Relaxed structures from a DFT study of these cases:
- the reaction Co* + pyridine(g) → Co(py)* (py = pyridine) at the added Co atom (originally bonded to 4 Cl) on CoCl2(10-14) with one added CoCl2 unit
- the reaction Co(py)* + 2 Cl* → CoCl2(py)(g) (py = pyridine) at the added Co atom (originally bonded to 4 Cl) on CoCl2(10-14) with one added CoCl2 unit
- the reaction Co* + 2 Cl* → CoCl2(g) at the added Co atom (originally bonded to 4 Cl) on CoCl2(10-14) with one added CoCl2 unit
- the reaction Co* + 2 Cl* + pyridine(g) → CoCl2(py)(g) (py = pyridine) at the added Co atom (originally bonded to 4 Cl) on CoCl2(10-14) with one added CoCl2 unit
- the etch reaction CoCl2(s) + pyridine(g) → CoCl2(py)(g) (py = pyridine) of bulk CoCl2 (R-3m)
- the added Co atom (originally bonded to 4 Cl) carrying 1 py (py = pyridine) on CoCl2(10-14) with one added CoCl2 unit

They can include metastable forms and reference structures, such as a clean host or a free molecule. Learned potentials proposed many of the starting structures, and made any amorphous part.

A slab (C5Cl50Co25H5N, net moment 75 μB), relaxed in r2SCAN+rVV10 with the first 18 atoms held:
86
Lattice="12.6963 0 0 4.9352 11.6979 0 0 0 30" pbc="T T F"
Cl 12.586 0.162 6.004
Cl 2.826 2.115 6
Cl 5.766 4.064 6.002
Cl 8.706 6.013 6.003
Cl 11.646 7.96 6.004
Cl 14.584 9.909 6.005
Cl 7.898 0.851 6.411
Cl 10.836 2.801 6.411
Cl 13.774 4.753 6.413
Cl 4.016 6.702 6.414
Cl 6.955 8.65 6.414
Cl 9.894 10.598 6.411
Co 10.335 0.365 6.519
Co 13.272 2.317 6.518
Co 3.514 4.268 6.518
Co 6.454 6.216 6.52
Co 9.395 8.165 6.52
Co 12.332 10.114 6.519
Co 7.799 1.001 8.809
Cl 5.411 1.41 8.841
Co 10.734 2.967 8.82
Co 13.665 4.926 8.843
Co 3.899 6.868 8.845
Co 6.843 8.809 8.82
Co 9.794 10.75 8.81
Cl 10.203 0.576 8.854
Cl 13.136 2.541 8.854
Cl 8.351 3.356 8.858
Cl 3.367 4.489 8.859
Cl 11.291 5.322 8.898
Cl 6.302 6.429 8.856
Cl 14.217 7.273 8.934
Cl 9.253 8.369 8.855
Cl 4.457 9.21 8.897
Cl 12.2 10.314 8.856
Cl 7.411 11.157 8.859
Cl 7.726 1.095 11.236
Cl 9.734 10.854 11.238
Cl 0.06 0.007 11.264
Co 5.347 1.508 11.267
Cl 2.954 1.954 11.285
Cl 10.667 3.05 11.264
Co 8.279 3.429 11.302
Cl 5.868 3.886 11.29
Cl 13.596 5.005 11.311
Cl 8.782 5.794 11.265
Cl 3.851 6.961 11.31
Cl 6.796 8.905 11.262
Co 4.422 9.318 11.349
Co 7.37 11.254 11.303
Co 11.204 5.398 11.354
Co 14.149 7.373 11.396
Cl 11.743 7.743 11.434
Cl 14.747 9.732 11.435
Co 12.561 0.243 13.58
Co 2.818 2.12 13.623
Co 5.771 4.059 13.63
Co 8.65 6.079 13.577
Cl 5.271 1.616 13.676
Cl 8.158 3.558 13.723
Cl 7.292 11.427 13.731
Cl 11 5.491 13.803
Cl 14.045 7.525 13.811
Cl 4.426 9.535 13.79
Cl 12.236 10.276 13.774
Cl 10.309 0.533 13.876
Co 11.585 7.869 13.885
Cl 9.243 8.268 13.862
Co 14.709 9.914 13.883
Cl 13.284 2.353 14.196
Cl 6.434 6.197 14.228
Cl 3.544 4.228 14.259
Co 12.422 10.041 16.045
Cl 11.535 8.018 16.31
Cl 14.632 9.979 16.305
H 8.264 1.091 16.536
C 7.197 1.131 16.726
N 11.481 11.653 16.704
H 9.67 10.669 16.848
C 10.151 11.639 16.899
C 6.543 2.327 16.961
H 7.108 3.25 16.965
C 4.498 1.099 17.137
C 5.17 2.314 17.171
H 3.427 1.043 17.284
H 4.63 3.237 17.342

A slab (C5Cl50Co25H5N, net moment 75 μB), relaxed in r2SCAN+rVV10 with the first 18 atoms held:
86
Lattice="12.6963 0 0 4.9352 11.6979 0 0 0 30" pbc="T T F"
Cl 12.586 0.162 6.004
Cl 2.826 2.115 6
Cl 5.766 4.064 6.002
Cl 8.706 6.013 6.003
Cl 11.646 7.96 6.004
Cl 14.584 9.909 6.005
Cl 7.898 0.851 6.411
Cl 10.836 2.801 6.411
Cl 13.774 4.753 6.413
Cl 4.016 6.702 6.414
Cl 6.955 8.65 6.414
Cl 9.894 10.598 6.411
Co 10.335 0.365 6.519
Co 13.272 2.317 6.518
Co 3.514 4.268 6.518
Co 6.454 6.216 6.52
Co 9.395 8.165 6.52
Co 12.332 10.114 6.519
Co 7.782 1.026 8.825
Co 10.726 2.961 8.823
Co 13.679 4.897 8.824
Co 3.92 6.845 8.825
Co 6.851 8.814 8.824
Co 9.778 10.773 8.826
Cl 10.185 0.583 8.853
Cl 5.39 1.441 8.879
Cl 13.138 2.52 8.856
Cl 8.335 3.371 8.895
Cl 3.387 4.46 8.86
Cl 11.294 5.304 8.865
Cl 6.32 6.419 8.858
Cl 14.234 7.249 8.864
Cl 9.252 8.388 8.853
Cl 4.471 9.201 8.865
Cl 12.18 10.344 8.853
Cl 7.402 11.176 8.896
Cl 7.714 1.115 11.267
Co 5.313 1.557 11.282
Cl 10.676 3.051 11.262
Co 8.296 3.475 11.35
Cl 13.619 4.998 11.266
Co 11.244 5.398 11.308
Cl 8.855 5.86 11.284
Cl 3.849 6.94 11.267
Co 14.171 7.343 11.305
Cl 11.772 7.786 11.264
Cl 6.787 8.895 11.262
Co 4.404 9.284 11.308
Cl 14.695 9.725 11.263
Cl 9.723 10.871 11.267
Co 7.321 11.253 11.35
Cl 17.603 11.665 11.283
Cl 2.955 1.911 11.504
Cl 5.905 3.867 11.506
Co 12.521 0.193 13.616
Co 8.704 6.081 13.618
Co 11.638 7.995 13.592
Co 14.554 9.93 13.592
Cl 11.163 5.589 13.721
Cl 14.057 7.514 13.74
Cl 4.259 9.434 13.72
Cl 5.37 1.468 13.811
Cl 8.326 3.663 13.755
Cl 7.135 11.3 13.755
Co 2.768 2.044 13.968
Co 5.854 4.088 13.971
Cl 12.289 10.177 14.015
Cl 13.136 2.346 14.077
Cl 3.529 4.248 14.095
Cl 6.481 6.351 14.081
Cl 10.271 0.365 14.211
Cl 9.42 8.221 14.213
Co 5.196 1.722 16.114
Cl 3 1.583 16.366
Cl 6.192 3.684 16.364
N 6.218 0.196 16.857
H 7.988 1.262 16.853
H 9.483 10.678 16.852
C 7.546 0.289 17.036
C 10.551 10.706 17.035
C 11.253 9.579 17.419
C 13.246 10.901 17.421
H 10.726 8.642 17.543
H 14.314 11.022 17.546
C 12.623 9.677 17.62
H 13.199 8.808 17.915

A slab (C5Cl50Co25H5N, net moment 75 μB), relaxed in r2SCAN+rVV10 with the first 18 atoms held:
86
Lattice="12.6963 0 0 4.9352 11.6979 0 0 0 30" pbc="T T F"
Cl 12.586 0.162 6.004
Cl 2.826 2.115 6
Cl 5.766 4.064 6.002
Cl 8.706 6.013 6.003
Cl 11.646 7.96 6.004
Cl 14.584 9.909 6.005
Cl 7.898 0.851 6.411
Cl 10.836 2.801 6.411
Cl 13.774 4.753 6.413
Cl 4.016 6.702 6.414
Cl 6.955 8.65 6.414
Cl 9.894 10.598 6.411
Co 10.335 0.365 6.519
Co 13.272 2.317 6.518
Co 3.514 4.268 6.518
Co 6.454 6.216 6.52
Co 9.395 8.165 6.52
Co 12.332 10.114 6.519
Co 7.78 1.019 8.842
Co 10.725 2.959 8.82
Co 13.675 4.901 8.811
Co 3.918 6.849 8.812
Cl 14.227 7.259 8.844
Co 6.853 8.814 8.821
Co 9.784 10.773 8.842
Cl 10.183 0.58 8.855
Cl 5.401 1.423 8.932
Cl 13.134 2.52 8.854
Cl 8.338 3.36 8.895
Cl 3.384 4.464 8.857
Cl 11.291 5.307 8.859
Cl 6.322 6.423 8.856
Cl 9.256 8.388 8.855
Cl 4.47 9.204 8.86
Cl 12.183 10.338 8.859
Cl 7.411 11.169 8.897
Cl 13.614 5.003 11.239
Cl 3.846 6.944 11.239
Cl 7.733 1.111 11.308
Cl 10.676 3.055 11.262
Co 8.302 3.468 11.349
Co 11.25 5.404 11.303
Cl 8.875 5.854 11.264
Co 14.162 7.355 11.269
Cl 11.769 7.801 11.287
Cl 6.786 8.898 11.264
Co 4.397 9.277 11.303
Cl 14.682 9.733 11.291
Cl 9.717 10.853 11.309
Cl 17.597 11.642 11.265
Co 5.334 1.524 11.394
Cl 2.928 1.892 11.434
Cl 5.931 3.883 11.433
Co 7.324 11.245 11.352
Co 12.533 0.227 13.579
Co 8.683 6.091 13.58
Co 11.637 7.968 13.625
Co 14.589 9.909 13.632
Cl 11.172 5.575 13.732
Cl 14.086 7.462 13.677
Cl 4.276 9.406 13.726
Cl 5.231 1.677 13.81
Cl 8.304 3.685 13.79
Cl 3.418 4.425 13.774
Cl 7.121 11.335 13.8
Co 2.773 2.014 13.884
Cl 13.128 2.416 13.866
Co 5.891 4.066 13.883
Cl 6.432 6.382 13.875
Cl 10.316 0.35 14.228
Cl 9.407 8.201 14.196
Cl 12.363 10.076 14.263
Co 3.589 4.188 16.046
Cl 2.728 2.151 16.308
Cl 5.801 4.145 16.304
H 4.33 6.949 16.564
N 2.626 5.788 16.703
C 3.261 6.973 16.743
H 13.524 4.778 16.819
C 13.991 5.754 16.884
C 15.284 8.158 16.981
H 15.835 9.089 17
C 13.254 6.9 17.124
C 13.909 8.124 17.177
H 12.183 6.827 17.259
H 13.355 9.038 17.351

A slab (C5Cl50Co25H5N, net moment 75 μB), relaxed in r2SCAN+rVV10 with the first 18 atoms held:
86
Lattice="12.6963 0 0 4.9352 11.6979 0 0 0 30" pbc="T T F"
Cl 12.586 0.162 6.004
Cl 2.826 2.115 6
Cl 5.766 4.064 6.002
Cl 8.706 6.013 6.003
Cl 11.646 7.96 6.004
Cl 14.584 9.909 6.005
Cl 7.898 0.851 6.411
Cl 10.836 2.801 6.411
Cl 13.774 4.753 6.413
Cl 4.016 6.702 6.414
Cl 6.955 8.65 6.414
Cl 9.894 10.598 6.411
Co 10.335 0.365 6.519
Co 13.272 2.317 6.518
Co 3.514 4.268 6.518
Co 6.454 6.216 6.52
Co 9.395 8.165 6.52
Co 12.332 10.114 6.519
Co 7.798 1.002 8.809
Cl 5.411 1.409 8.84
Co 10.734 2.966 8.82
Co 13.664 4.926 8.843
Co 3.899 6.868 8.846
Co 6.843 8.81 8.821
Co 9.795 10.747 8.81
Cl 10.202 0.575 8.854
Cl 13.136 2.54 8.854
Cl 8.35 3.356 8.858
Cl 3.367 4.489 8.859
Cl 11.291 5.321 8.898
Cl 6.303 6.43 8.856
Cl 14.218 7.273 8.934
Cl 9.253 8.368 8.855
Cl 4.456 9.21 8.897
Cl 12.2 10.313 8.856
Cl 7.411 11.156 8.859
Cl 7.727 1.097 11.237
Cl 9.735 10.852 11.237
Cl 0.061 0.009 11.264
Co 5.348 1.506 11.266
Cl 2.954 1.953 11.284
Cl 10.664 3.049 11.263
Co 8.275 3.432 11.301
Cl 5.866 3.885 11.285
Cl 13.597 5.004 11.31
Cl 8.783 5.795 11.265
Cl 3.852 6.963 11.311
Cl 6.794 8.905 11.264
Co 7.371 11.254 11.302
Co 11.205 5.396 11.352
Co 14.15 7.373 11.396
Cl 11.744 7.742 11.434
Co 4.42 9.321 11.35
Cl 14.746 9.734 11.434
Co 12.551 0.241 13.579
Co 2.818 2.113 13.623
Co 5.767 4.067 13.624
Co 8.644 6.07 13.58
Cl 5.273 1.617 13.67
Cl 8.15 3.565 13.729
Cl 7.296 11.422 13.73
Cl 11.003 5.483 13.796
Cl 14.047 7.528 13.811
Cl 4.418 9.541 13.796
Cl 12.227 10.271 13.776
Cl 10.301 0.539 13.87
Co 11.588 7.857 13.885
Cl 9.245 8.258 13.871
Co 14.698 9.922 13.883
Cl 13.286 2.343 14.207
Cl 6.42 6.21 14.208
Cl 3.54 4.223 14.258
Co 12.395 10.025 16.048
Cl 11.546 7.984 16.307
Cl 14.606 10.003 16.306
H 8.113 1.101 16.666
H 9.598 10.53 16.712
N 11.372 11.59 16.701
C 7.036 1.092 16.795
C 10.035 11.517 16.821
C 6.32 2.253 17.025
H 3.248 0.834 17.136
C 4.322 0.939 17.052
H 6.844 3.198 17.088
C 4.94 2.178 17.159
H 4.354 3.074 17.324
